Relaxed structures from a DFT study of Mn substituting for Si at the Σ11 (113)[1-10] symmetric tilt grain boundary in fluorite CoSi2

They can include metastable forms and reference structures, such as a clean host or a free molecule. Learned potentials proposed many of the starting structures, and made any amorphous part.

A bicrystal and its third vector (Co60MnSi119, net moment 4.6 μB), relaxed in r2SCAN:
180
Lattice="9.3966 6.233 0.0015 -5.638 6.233 0.0013 0.0003 0.0054 24.1841" pbc="T T T"
Si -1.754 3.026 0.037
Si 1.755 2.995 0.038
Si 3.635 9.228 0.039
Si 0.125 9.259 0.037
Si -3.773 4.715 1.103
Si 3.745 4.717 1.102
Si 0.012 4.781 1.133
Si 1.893 11.014 1.135
Si -1.891 6.44 1.385
Si 5.628 6.441 1.386
Si 0.01 0.151 1.491
Si 1.891 6.384 1.491
Co -1.872 4.108 2.031
Co 5.645 4.108 2.031
Co 1.87 4.043 2.052
Co 3.751 10.275 2.054
Si 1.881 1.765 2.292
Si 0 8.03 2.288
Si 3.764 7.998 2.294
Si 7.516 8.03 2.29
Si -0.011 3.49 3.29
Si 3.768 3.485 3.271
Si 1.868 9.721 3.289
Si 5.649 9.721 3.281
Co -0.003 1.213 3.486
Co -1.875 7.44 3.454
Co 1.879 7.446 3.486
Co 5.645 7.442 3.457
Si 1.874 5.193 4.045
Si 3.76 11.427 4.047
Si -1.879 5.199 4.053
Si 5.64 5.2 4.054
Si -3.752 6.879 4.731
Si -0.004 6.888 4.742
Si 3.768 6.878 4.733
Si 7.513 6.891 4.756
Co 3.755 4.625 5.238
Co -3.756 4.629 5.251
Co -0.003 4.635 5.258
Co 1.883 10.866 5.253
Si -1.875 8.556 5.548
Si -0.01 2.331 5.557
Si 1.879 8.562 5.558
Si 5.641 8.554 5.56
Si 5.636 4.048 6.421
Si -1.88 4.065 6.446
Si 1.882 4.057 6.432
Si 3.761 10.29 6.434
Co 1.878 1.75 6.731
Co 3.761 7.977 6.738
Co 0.002 7.985 6.762
Co 7.513 7.998 6.776
Si -3.767 5.742 7.247
Si 0.014 5.738 7.25
Si 3.747 5.73 7.242
Si 7.522 5.74 7.249
Si 0.001 1.199 7.953
Si -1.883 7.439 7.956
Si 1.886 7.421 7.959
Si 5.634 7.42 8.012
Co 5.632 5.149 8.437
Co -1.871 5.215 8.5
Co 1.877 5.173 8.511
Co 3.757 11.423 8.508
Si -1.881 2.923 8.738
Si 1.887 2.863 8.681
Si -0.004 9.121 8.74
Si 3.759 9.114 8.674
Si -0.078 4.627 9.684
Si 3.851 4.624 9.735
Si -3.677 4.653 9.697
Si 1.791 10.878 9.715
Co 0.019 2.337 9.999
Co -1.909 8.517 10.022
Co 1.918 8.569 10.002
Co 5.618 8.638 9.992
Si -0.036 0.066 10.491
Si 1.85 6.293 10.494
Si -1.864 6.168 10.616
Mn 5.656 6.125 10.707
Co 1.86 4.007 10.767
Co 3.772 10.261 10.773
Si 3.786 7.772 10.929
Si 7.494 7.939 10.941
Si 1.872 1.559 10.958
Si 0.011 7.963 10.961
Co 0.059 5.654 12.025
Si 3.614 3.225 12.125
Si 0.102 3.254 12.125
Co -3.818 5.614 12.083
Co 3.587 5.578 12.126
Co 7.701 5.628 12.108
Si 2.045 9.475 12.132
Si 5.512 9.461 12.125
Si 1.864 1.488 13.228
Si 3.74 7.705 13.219
Si 0.013 7.782 13.195
Si 7.536 7.769 13.193
Si 5.648 6.022 13.431
Si -1.873 6.053 13.482
Si 1.844 6.121 13.621
Si 3.773 12.353 13.634
Co -1.888 8.384 14.127
Co 5.629 8.379 14.124
Co 0.01 2.225 14.157
Co 1.884 8.452 14.16
Si -3.756 4.455 14.383
Si -0.009 4.498 14.386
Si 3.743 4.468 14.387
Si 1.892 10.736 14.389
Si -1.894 2.769 15.37
Si 1.895 2.773 15.394
Si -0.016 9.01 15.372
Si 3.772 9 15.388
Co 5.63 5.057 15.538
Co 1.868 5.046 15.603
Co -1.887 5.051 15.554
Co 3.776 11.276 15.608
Si 0.001 1.066 16.147
Si 5.637 7.295 16.149
Si -1.881 7.294 16.151
Si 1.881 7.3 16.15
Si -0.017 5.618 16.832
Si 3.763 5.598 16.843
Si 7.507 5.611 16.819
Si -3.747 5.601 16.856
Co -0.003 7.872 17.348
Co 7.515 7.863 17.349
Co 1.883 1.624 17.36
Co 3.76 7.852 17.361
Si -1.884 3.935 17.647
Si 5.634 3.944 17.642
Si 1.883 3.929 17.663
Si 3.768 10.156 17.662
Si -0.002 2.205 18.53
Si -1.878 8.433 18.544
Si 1.877 8.439 18.532
Si 5.639 8.431 18.543
Co -0.004 4.514 18.832
Co 1.879 10.748 18.828
Co -3.754 4.495 18.874
Co 3.762 4.498 18.869
Si 0.008 6.758 19.343
Si 7.526 6.755 19.344
Si -3.765 6.752 19.354
Si 3.752 6.752 19.354
Si -1.873 5.068 20.061
Si 1.873 5.068 20.053
Si 5.645 5.066 20.055
Si 3.754 11.3 20.053
Co -0.001 1.082 20.607
Co -1.876 7.304 20.608
Co 1.878 7.317 20.609
Co 5.641 7.302 20.606
Si -0.008 3.397 20.776
Si 3.765 3.362 20.84
Si 1.872 9.632 20.775
Si 5.646 9.592 20.845
Si 1.95 1.635 21.78
Si -0.079 7.891 21.8
Si 3.83 7.867 21.781
Si 7.439 7.889 21.8
Co 1.848 3.918 22.097
Co -1.853 3.968 22.115
Co 5.665 3.97 22.113
Co 3.728 10.15 22.098
Si 1.903 6.197 22.586
Si 3.782 12.429 22.586
Si -1.89 6.337 22.709
Si 5.628 6.338 22.709
Co -0.003 2.238 22.873
Co 1.876 8.471 22.876
Si -3.766 4.538 23.055
Si 3.752 4.538 23.055
Si 0 4.705 23.053
Si 1.88 10.938 23.055
Co -3.832 6.835 24.113
Co 3.685 6.836 24.11
Co 0.059 6.897 24.165
Co 7.578 6.897 24.161

A bicrystal and its third vector (Co30MnSi59, net moment 4.5 μB), relaxed in r2SCAN:
90
Lattice="7.5173 0 -0.0002 1.8793 6.233 0.0029 -0.0008 0.0113 24.2052" pbc="T T T"
Si 1.758 2.988 0.037
Si 5.763 3.019 0.038
Si 3.745 4.708 1.103
Si 7.53 4.773 1.134
Si 3.748 0.2 1.387
Si 7.529 0.143 1.493
Co 5.645 4.099 2.032
Co 1.871 4.035 2.052
Si 1.883 1.758 2.295
Si 5.638 1.789 2.291
Si 3.768 3.478 3.276
Si 7.507 3.481 3.288
Co 3.764 1.201 3.456
Co 7.517 1.206 3.488
Si 1.878 5.188 4.044
Si 5.641 5.193 4.054
Si 1.889 0.638 4.737
Si 5.634 0.648 4.751
Co 3.757 4.619 5.241
Co 7.521 4.626 5.251
Si 3.763 2.315 5.559
Si 7.514 2.324 5.56
Si 5.637 4.046 6.426
Si 1.882 4.052 6.432
Co 1.881 1.742 6.74
Co 5.639 1.75 6.769
Si 3.749 5.729 7.243
Si 7.531 5.733 7.247
Si 3.759 1.196 8.008
Si 7.521 1.188 7.957
Co 5.644 5.171 8.437
Co 1.877 5.177 8.51
Si 1.881 2.875 8.679
Si 5.641 2.907 8.738
Si 7.424 4.64 9.714
Si 3.854 4.667 9.73
Co 7.547 2.326 10.004
Co 3.738 2.396 10
Si 7.475 0.06 10.49
Mn 5.662 6.127 10.732
Co 1.872 4.01 10.766
Si 1.9 1.537 10.934
Si 5.622 1.713 10.947
Si 3.608 3.225 12.135
Si 7.667 3.235 12.139
Co 7.702 5.621 12.129
Co 3.575 5.595 12.151
Si 1.858 1.485 13.233
Si 5.655 1.549 13.202
Si 5.646 6.028 13.45
Si 1.868 6.139 13.693
Co 3.747 2.151 14.137
Co 7.524 2.23 14.183
Si 3.744 4.465 14.408
Si 7.527 4.508 14.41
Si 1.895 2.776 15.411
Si 5.616 2.778 15.386
Co 5.628 5.059 15.558
Co 1.883 5.047 15.65
Si 3.756 1.067 16.165
Si 7.517 1.07 16.172
Si 7.498 5.62 16.847
Si 3.772 5.603 16.873
Co 1.882 1.623 17.381
Co 5.633 1.641 17.365
Si 1.885 3.924 17.693
Si 5.632 3.945 17.662
Si 3.759 2.204 18.562
Si 7.515 2.209 18.551
Co 3.764 4.5 18.896
Co 7.512 4.518 18.851
Si 1.871 0.522 19.374
Si 5.644 0.529 19.36
Si 1.873 5.071 20.073
Si 5.644 5.072 20.079
Co 3.76 1.074 20.627
Co 7.514 1.088 20.629
Si 7.507 3.402 20.796
Si 3.765 3.363 20.864
Si 1.949 1.637 21.802
Si 5.557 1.661 21.819
Co 1.846 3.921 22.117
Co 5.664 3.974 22.137
Si 1.901 6.201 22.605
Si 3.747 0.108 22.729
Co 7.513 2.242 22.897
Si 3.75 4.542 23.076
Si 7.516 4.708 23.075
Co 1.805 0.607 24.13
Co 5.696 0.668 24.185
